Relaxed structures from a DFT study of Pb on Si's site at the Lomer edge dislocation in Si (Fd-3m)

They can include metastable forms and reference structures, such as a clean host or a free molecule. Learned potentials proposed many of the starting structures, and made any amorphous part.

The defect in the dipole's cell (PbSi559, charge -2), relaxed in r2SCAN:
560
Lattice="19.118 -19.3038 -1.9265 19.1181 19.3038 1.9234 0 0 15.3992" pbc="T T T"
Si 19.207 -17.247 0
Si 21.224 -15.867 -0.002
Si 17.406 -15.828 0.005
Si 15.896 -11.68 -0.001
Si 19.636 -11.737 -0.002
Si 23.476 -11.737 -0.004
Si 12.127 -11.556 -0.001
Si 25.455 -10.374 -0.003
Si 10.193 -10.293 -0.001
Si 14.052 -10.293 -0.001
Si 17.787 -10.319 -0.002
Si 21.561 -10.347 -0.004
Si 8.278 -6.472 0
Si 12.123 -6.471 -0.001
Si 15.835 -6.306 -0.001
Si 19.538 -6.198 -0.003
Si 23.397 -6.172 -0.003
Si 27.331 -6.07 0.022
Si 31.287 -6.067 0.023
Si 10.2 -5.239 0
Si 6.495 -5.023 0
Si 13.905 -5.02 -0.001
Si 17.589 -4.813 -0.003
Si 21.399 -4.805 -0.003
Si 25.285 -4.742 0
Si 33.338 -4.738 0.003
Si 9.014 -1.245 -0.001
Si 11.396 -1.24 0
Si 5.421 -0.765 0.001
Si 14.987 -0.764 -0.001
Si 1.553 -0.707 0.001
Si 18.839 -0.712 -0.001
Si 22.693 -0.673 0.001
Si 35.92 -0.662 0.001
Si 26.581 -0.496 0.033
Si 32.025 -0.493 0.031
Si 29.309 -4.681 0.142
Si 18.853 -18.592 1.923
Si 17.589 -14.477 1.928
Si 21.402 -14.497 1.923
Si 19.541 -13.102 1.925
Si 23.404 -13.139 1.922
Si 15.826 -12.994 1.924
Si 10.197 -9.011 1.924
Si 14.055 -9.008 1.924
Si 17.788 -8.983 1.924
Si 21.559 -8.956 1.921
Si 25.443 -8.951 1.931
Si 29.311 -8.934 1.926
Si 8.264 -7.748 1.925
Si 12.13 -7.746 1.924
Si 15.899 -7.62 1.924
Si 19.636 -7.564 1.922
Si 23.476 -7.572 1.923
Si 27.364 -7.507 1.937
Si 10.203 -3.992 1.924
Si 6.59 -3.721 1.924
Si 13.817 -3.717 1.924
Si 17.4 -3.458 1.922
Si 21.214 -3.436 1.921
Si 25.149 -3.345 1.923
Si 33.468 -3.34 1.926
Si 8.514 -2.478 1.924
Si 11.892 -2.476 1.925
Si 4.992 -2.099 1.925
Si 15.418 -2.097 1.923
Si 19.209 -2.053 1.923
Si 23.055 -2.023 1.923
Si 35.575 -2.018 1.923
Si 27.039 -1.895 1.92
Si 31.574 -1.894 1.921
Si 7.95 1.895 1.924
Si 12.45 1.897 1.925
Si 3.948 2.022 1.925
Si 16.437 2.029 1.926
Si 20.286 2.058 1.926
Si 24.064 2.119 1.939
Si 34.543 2.122 1.937
Si 27.617 2.479 1.921
Si 30.994 2.48 1.922
Si 10.204 3.109 1.925
Si 6.054 3.341 1.924
Si 14.344 3.344 1.927
Si 18.282 3.437 1.927
Si 22.088 3.473 1.931
Si 25.688 3.718 1.923
Si 32.921 3.722 1.923
Si 29.305 3.995 1.924
Si 8.261 7.481 1.924
Si 12.128 7.483 1.925
Si 16.03 7.571 1.926
Si 19.868 7.567 1.926
Si 23.607 7.621 1.924
Si 27.378 7.746 1.923
Si 10.197 8.923 1.926
Si 14.056 8.932 1.926
Si 17.947 8.959 1.926
Si 21.718 8.983 1.924
Si 25.452 9.008 1.924
Si 23.684 12.994 1.924
Si 16.11 13.137 1.927
Si 19.978 13.108 1.925
Si 18.116 14.498 1.925
Si 21.931 14.487 1.924
Si 29.304 -3.122 1.957
Si 19.203 -17.249 3.848
Si 21.22 -15.869 3.846
Si 17.394 -15.84 3.847
Si 15.895 -11.68 3.849
Si 19.637 -11.735 3.848
Si 23.473 -11.742 3.85
Si 12.127 -11.554 3.849
Si 10.193 -10.292 3.849
Si 14.052 -10.292 3.849
Si 17.787 -10.32 3.848
Si 21.561 -10.346 3.847
Si 8.278 -6.472 3.85
Si 12.123 -6.47 3.849
Si 15.836 -6.306 3.849
Si 19.541 -6.197 3.846
Si 23.399 -6.172 3.846
Si 27.346 -6.042 3.848
Si 31.271 -6.038 3.849
Si 10.2 -5.238 3.849
Si 6.494 -5.023 3.849
Si 13.906 -5.02 3.849
Si 17.591 -4.814 3.847
Si 21.403 -4.806 3.846
Si 25.289 -4.743 3.847
Si 33.334 -4.74 3.849
Si 9.013 -1.244 3.849
Si 11.396 -1.24 3.85
Si 5.418 -0.766 3.85
Si 14.991 -0.765 3.848
Si 18.848 -0.714 3.848
Si 22.708 -0.677 3.848
Si 35.906 -0.665 3.848
Si 26.646 -0.548 3.847
Si 31.96 -0.542 3.847
Si 7.554 0.543 3.849
Si 12.855 0.55 3.85
Si 3.61 0.667 3.849
Si 20.651 0.716 3.849
Si 24.508 0.768 3.85
Si 34.1 0.771 3.847
Si 28.111 1.239 3.844
Si 30.496 1.243 3.846
Si 10.199 4.572 3.849
Si 6.179 4.739 3.849
Si 25.601 5.021 3.848
Si 33.014 5.024 3.848
Si 29.308 5.239 3.85
Si 8.24 6.036 3.849
Si 23.67 6.307 3.849
Si 27.384 6.471 3.849
Si 31.23 6.473 3.848
Si 21.722 10.32 3.849
Si 25.457 10.294 3.848
Si 23.613 11.681 3.848
Si 22.123 15.844 3.849
Si 18.296 15.869 3.85
Si 20.314 17.251 3.848
Si 25.45 -10.382 3.852
Si 29.309 -4.573 3.869
Si 1.545 -0.709 3.85
Si 16.79 0.68 3.85
Si 14.215 4.74 3.851
Si 18.1 4.805 3.851
Si 21.907 4.823 3.855
Si 12.159 6.039 3.851
Si 16.105 6.17 3.851
Si 19.959 6.202 3.853
Si 17.951 10.349 3.851
Si 14.062 10.354 3.86
Si 16.034 11.734 3.852
Si 19.877 11.74 3.85
Si 12.144 11.798 3.865
Si 18.853 -18.592 5.773
Si 17.588 -14.478 5.767
Si 21.399 -14.5 5.772
Si 19.54 -13.104 5.77
Si 23.399 -13.145 5.771
Si 15.826 -12.994 5.773
Si 10.197 -9.011 5.774
Si 14.055 -9.007 5.774
Si 17.789 -8.982 5.773
Si 21.56 -8.956 5.771
Si 25.451 -8.939 5.771
Si 29.311 -8.928 5.772
Si 8.263 -7.747 5.775
Si 12.13 -7.746 5.774
Si 15.9 -7.62 5.774
Si 19.637 -7.564 5.771
Si 23.478 -7.571 5.771
Si 27.376 -7.486 5.771
Si 10.203 -3.991 5.774
Si 6.59 -3.721 5.774
Si 13.818 -3.717 5.774
Si 17.402 -3.458 5.771
Si 21.219 -3.436 5.77
Si 25.158 -3.345 5.77
Si 33.46 -3.34 5.773
Si 29.304 -3.109 5.772
Si 8.513 -2.478 5.774
Si 11.892 -2.476 5.775
Si 4.991 -2.099 5.775
Si 15.42 -2.098 5.773
Si 19.213 -2.054 5.773
Si 23.062 -2.026 5.772
Si 35.568 -2.02 5.772
Si 27.052 -1.895 5.772
Si 31.563 -1.893 5.772
Si 7.949 1.894 5.774
Si 12.452 1.896 5.774
Si 3.945 2.021 5.774
Si 16.441 2.027 5.774
Si 20.29 2.056 5.773
Si 24.083 2.101 5.773
Si 34.523 2.103 5.771
Si 27.615 2.474 5.771
Si 30.996 2.475 5.773
Si 10.204 3.108 5.774
Si 6.052 3.34 5.773
Si 14.346 3.343 5.776
Si 18.286 3.435 5.775
Si 22.1 3.461 5.775
Si 25.689 3.716 5.772
Si 32.919 3.721 5.772
Si 29.305 3.989 5.772
Si 8.261 7.479 5.775
Si 12.129 7.481 5.776
Si 16.033 7.566 5.779
Si 19.867 7.569 5.775
Si 23.608 7.622 5.773
Si 27.378 7.748 5.773
Si 10.197 8.921 5.777
Si 14.06 8.924 5.781
Si 17.946 8.96 5.776
Si 21.718 8.983 5.774
Si 25.452 9.009 5.773
Si 23.683 12.994 5.773
Si 16.108 13.138 5.776
Si 19.976 13.109 5.775
Si 18.111 14.498 5.774
Si 21.929 14.487 5.774
Si 19.206 -17.247 7.697
Si 21.222 -15.869 7.697
Si 17.405 -15.829 7.691
Si 15.896 -11.68 7.698
Si 19.635 -11.738 7.696
Si 23.472 -11.742 7.693
Si 12.126 -11.556 7.698
Si 25.45 -10.382 7.69
Si 10.193 -10.293 7.699
Si 14.051 -10.294 7.698
Si 17.787 -10.32 7.697
Si 21.559 -10.348 7.695
Si 8.278 -6.472 7.699
Si 12.123 -6.47 7.699
Si 15.836 -6.306 7.698
Si 19.541 -6.197 7.696
Si 23.399 -6.171 7.695
Si 27.346 -6.042 7.694
Si 31.271 -6.038 7.696
Si 10.2 -5.238 7.699
Si 6.494 -5.023 7.699
Si 13.906 -5.02 7.699
Si 17.591 -4.814 7.697
Si 21.403 -4.806 7.696
Si 25.289 -4.743 7.694
Si 33.334 -4.74 7.697
Si 29.309 -4.572 7.675
Si 9.013 -1.244 7.698
Si 11.396 -1.24 7.7
Si 5.418 -0.766 7.7
Si 14.991 -0.765 7.698
Si 1.545 -0.709 7.699
Si 18.848 -0.714 7.697
Si 22.708 -0.677 7.695
Si 35.906 -0.665 7.696
Si 26.647 -0.548 7.697
Si 31.96 -0.542 7.698
Si 7.554 0.543 7.699
Si 12.855 0.55 7.7
Si 3.61 0.667 7.699
Si 16.791 0.68 7.7
Si 20.651 0.715 7.698
Si 24.508 0.768 7.698
Si 34.1 0.771 7.696
Si 28.11 1.239 7.698
Si 30.496 1.243 7.699
Si 10.199 4.57 7.699
Si 6.178 4.737 7.698
Si 14.215 4.739 7.7
Si 18.103 4.802 7.7
Si 21.907 4.822 7.694
Si 25.601 5.02 7.697
Si 33.014 5.024 7.697
Si 29.308 5.239 7.695
Si 8.24 6.033 7.698
Si 12.159 6.036 7.7
Si 16.109 6.165 7.701
Si 19.96 6.202 7.698
Si 23.67 6.306 7.697
Si 27.385 6.471 7.696
Si 31.23 6.473 7.696
Si 17.949 10.349 7.701
Si 21.722 10.32 7.699
Si 25.457 10.294 7.698
Si 14.055 10.366 7.7
Si 16.032 11.735 7.7
Si 19.876 11.741 7.699
Si 23.612 11.681 7.698
Si 12.131 11.819 7.699
Si 22.121 15.844 7.699
Si 18.292 15.869 7.699
Si 20.311 17.251 7.698
Si 18.861 -18.591 9.622
Si 17.587 -14.479 9.621
Si 21.402 -14.497 9.622
Si 19.539 -13.104 9.622
Si 23.404 -13.139 9.621
Si 15.827 -12.993 9.623
Si 10.197 -9.012 9.624
Si 14.055 -9.008 9.623
Si 17.788 -8.983 9.622
Si 21.558 -8.958 9.62
Si 25.443 -8.951 9.611
Si 29.311 -8.934 9.618
Si 8.264 -7.748 9.624
Si 12.13 -7.747 9.623
Si 15.899 -7.621 9.623
Si 19.636 -7.565 9.62
Si 23.476 -7.573 9.618
Si 27.364 -7.507 9.606
Si 10.203 -3.992 9.624
Si 6.59 -3.721 9.624
Si 13.817 -3.717 9.624
Si 17.4 -3.458 9.621
Si 21.214 -3.436 9.62
Si 25.149 -3.344 9.617
Si 33.468 -3.34 9.62
Si 29.304 -3.122 9.586
Si 8.514 -2.478 9.623
Si 11.892 -2.476 9.625
Si 4.992 -2.099 9.624
Si 15.418 -2.097 9.623
Si 19.21 -2.053 9.623
Si 23.055 -2.023 9.62
Si 35.575 -2.018 9.621
Si 27.039 -1.895 9.624
Si 31.574 -1.894 9.624
Si 7.95 1.894 9.624
Si 12.451 1.896 9.624
Si 3.947 2.022 9.623
Si 16.438 2.028 9.624
Si 20.286 2.058 9.622
Si 24.064 2.119 9.607
Si 34.542 2.121 9.606
Si 27.616 2.479 9.622
Si 30.994 2.479 9.624
Si 10.204 3.108 9.624
Si 6.054 3.34 9.623
Si 14.344 3.343 9.626
Si 18.283 3.436 9.626
Si 22.088 3.473 9.619
Si 25.688 3.717 9.621
Si 32.92 3.721 9.622
Si 29.305 3.995 9.62
Si 8.261 7.478 9.621
Si 12.129 7.48 9.623
Si 16.033 7.566 9.623
Si 19.869 7.566 9.624
Si 23.608 7.621 9.622
Si 27.378 7.746 9.622
Si 10.197 8.921 9.621
Si 14.06 8.924 9.619
Si 17.948 8.958 9.625
Si 21.718 8.983 9.623
Si 25.453 9.008 9.622
Si 23.683 12.994 9.623
Si 16.108 13.138 9.624
Si 19.976 13.109 9.624
Si 18.111 14.498 9.624
Si 21.929 14.487 9.623
Si 29.309 -4.682 11.402
Si 19.207 -17.247 11.548
Si 21.223 -15.867 11.547
Si 17.401 -15.833 11.547
Si 15.897 -11.68 11.548
Si 19.636 -11.737 11.547
Si 23.476 -11.737 11.546
Si 12.127 -11.556 11.548
Si 25.455 -10.374 11.545
Si 10.193 -10.293 11.549
Si 14.052 -10.293 11.548
Si 17.787 -10.319 11.548
Si 21.561 -10.347 11.546
Si 8.278 -6.473 11.549
Si 12.123 -6.471 11.548
Si 15.835 -6.307 11.548
Si 19.538 -6.198 11.545
Si 23.397 -6.172 11.543
Si 27.33 -6.071 11.52
Si 31.287 -6.067 11.523
Si 10.2 -5.239 11.549
Si 6.495 -5.023 11.549
Si 13.905 -5.02 11.549
Si 17.589 -4.813 11.546
Si 21.399 -4.805 11.545
Si 25.285 -4.742 11.541
Si 33.339 -4.738 11.543
Si 9.014 -1.245 11.548
Si 11.396 -1.24 11.549
Si 5.421 -0.765 11.549
Si 14.987 -0.765 11.547
Si 1.553 -0.707 11.548
Si 18.839 -0.712 11.546
Si 22.694 -0.673 11.542
Si 35.92 -0.662 11.544
Si 26.581 -0.496 11.51
Si 32.025 -0.493 11.513
Si 7.556 0.544 11.549
Si 12.853 0.551 11.55
Si 3.614 0.669 11.549
Si 16.785 0.682 11.55
Si 20.641 0.718 11.548
Si 24.471 0.799 11.529
Si 34.135 0.8 11.527
Si 28.107 1.239 11.546
Si 30.499 1.241 11.548
Si 10.199 4.572 11.549
Si 6.178 4.739 11.548
Si 21.907 4.821 11.548
Si 25.599 5.021 11.546
Si 33.015 5.024 11.547
Si 29.308 5.239 11.547
Si 8.24 6.036 11.548
Si 12.159 6.039 11.55
Si 23.669 6.307 11.548
Si 27.384 6.47 11.547
Si 31.231 6.472 11.546
Si 17.951 10.348 11.549
Si 21.722 10.319 11.548
Si 25.457 10.293 11.547
Si 14.062 10.354 11.54
Si 16.034 11.733 11.548
Si 19.877 11.74 11.548
Si 23.613 11.68 11.547
Si 12.144 11.798 11.534
Si 22.123 15.844 11.548
Si 18.296 15.869 11.549
Si 20.314 17.251 11.548
Si 14.214 4.74 11.55
Si 18.1 4.805 11.55
Si 16.105 6.171 11.551
Si 19.959 6.202 11.55
Si 18.862 -18.59 13.474
Si 17.588 -14.479 13.474
Si 21.402 -14.497 13.472
Si 19.54 -13.104 13.472
Si 23.404 -13.138 13.471
Si 15.827 -12.993 13.473
Si 10.197 -9.012 13.474
Si 14.055 -9.008 13.473
Si 17.79 -8.983 13.472
Si 21.56 -8.956 13.47
Si 25.453 -8.936 13.471
Si 29.311 -8.932 13.472
Si 8.263 -7.748 13.474
Si 12.13 -7.747 13.473
Si 15.9 -7.621 13.473
Si 19.637 -7.563 13.471
Si 23.478 -7.57 13.47
Si 27.38 -7.486 13.471
Si 10.203 -3.992 13.474
Si 6.594 -3.722 13.474
Si 13.813 -3.718 13.474
Si 17.389 -3.459 13.471
Si 21.186 -3.437 13.47
Si 25.084 -3.35 13.469
Si 33.531 -3.345 13.473
Pb 29.299 -2.996 13.471
Si 8.515 -2.478 13.473
Si 11.89 -2.476 13.475
Si 4.999 -2.099 13.474
Si 15.412 -2.097 13.473
Si 19.192 -2.051 13.472
Si 23.016 -2.023 13.471
Si 35.612 -2.019 13.472
Si 26.823 -1.769 13.471
Si 31.782 -1.773 13.473
Si 7.95 1.895 13.474
Si 12.45 1.897 13.474
Si 3.948 2.022 13.474
Si 16.437 2.029 13.474
Si 20.286 2.059 13.473
Si 24.071 2.113 13.473
Si 34.535 2.115 13.471
Si 27.615 2.478 13.471
Si 30.995 2.478 13.472
Si 10.204 3.11 13.474
Si 6.054 3.341 13.473
Si 14.344 3.344 13.476
Si 18.282 3.437 13.476
Si 22.092 3.469 13.475
Si 25.688 3.718 13.472
Si 32.92 3.722 13.472
Si 29.305 3.993 13.472
Si 8.261 7.481 13.473
Si 12.128 7.483 13.474
Si 16.029 7.571 13.476
Si 19.867 7.568 13.475
Si 23.607 7.622 13.473
Si 27.377 7.746 13.472
Si 10.197 8.923 13.473
Si 14.056 8.932 13.474
Si 17.946 8.96 13.475
Si 21.717 8.983 13.473
Si 25.452 9.008 13.473
Si 23.684 12.993 13.472
Si 16.11 13.137 13.473
Si 19.978 13.108 13.473
Si 18.115 14.498 13.474
Si 21.931 14.487 13.473
Si 7.556 0.544 15.399
Si 12.853 0.551 15.4
Si 3.614 0.669 15.399
Si 16.785 0.682 15.4
Si 20.641 0.718 15.399
Si 24.471 0.799 15.417
Si 34.135 0.801 15.415
Si 28.107 1.239 15.395
Si 30.499 1.241 15.397
Si 10.199 4.573 15.399
Si 6.179 4.74 15.398
Si 14.214 4.741 15.401
Si 18.099 4.805 15.4
Si 21.907 4.822 15.4
Si 25.599 5.021 15.397
Si 33.015 5.024 15.397
Si 29.308 5.239 15.397
Si 8.24 6.036 15.398
Si 12.159 6.04 15.4
Si 16.105 6.171 15.401
Si 19.959 6.202 15.4
Si 23.669 6.307 15.398
Si 27.384 6.47 15.397
Si 31.231 6.472 15.397
Si 17.949 10.35 15.4
Si 21.721 10.32 15.398
Si 25.456 10.293 15.398
Si 14.052 10.368 15.4
Si 16.031 11.736 15.4
Si 19.876 11.741 15.399
Si 23.612 11.68 15.398
Si 12.127 11.819 15.399
Si 22.133 15.843 15.398
Si 18.324 15.867 15.399
Si 20.33 17.252 15.398
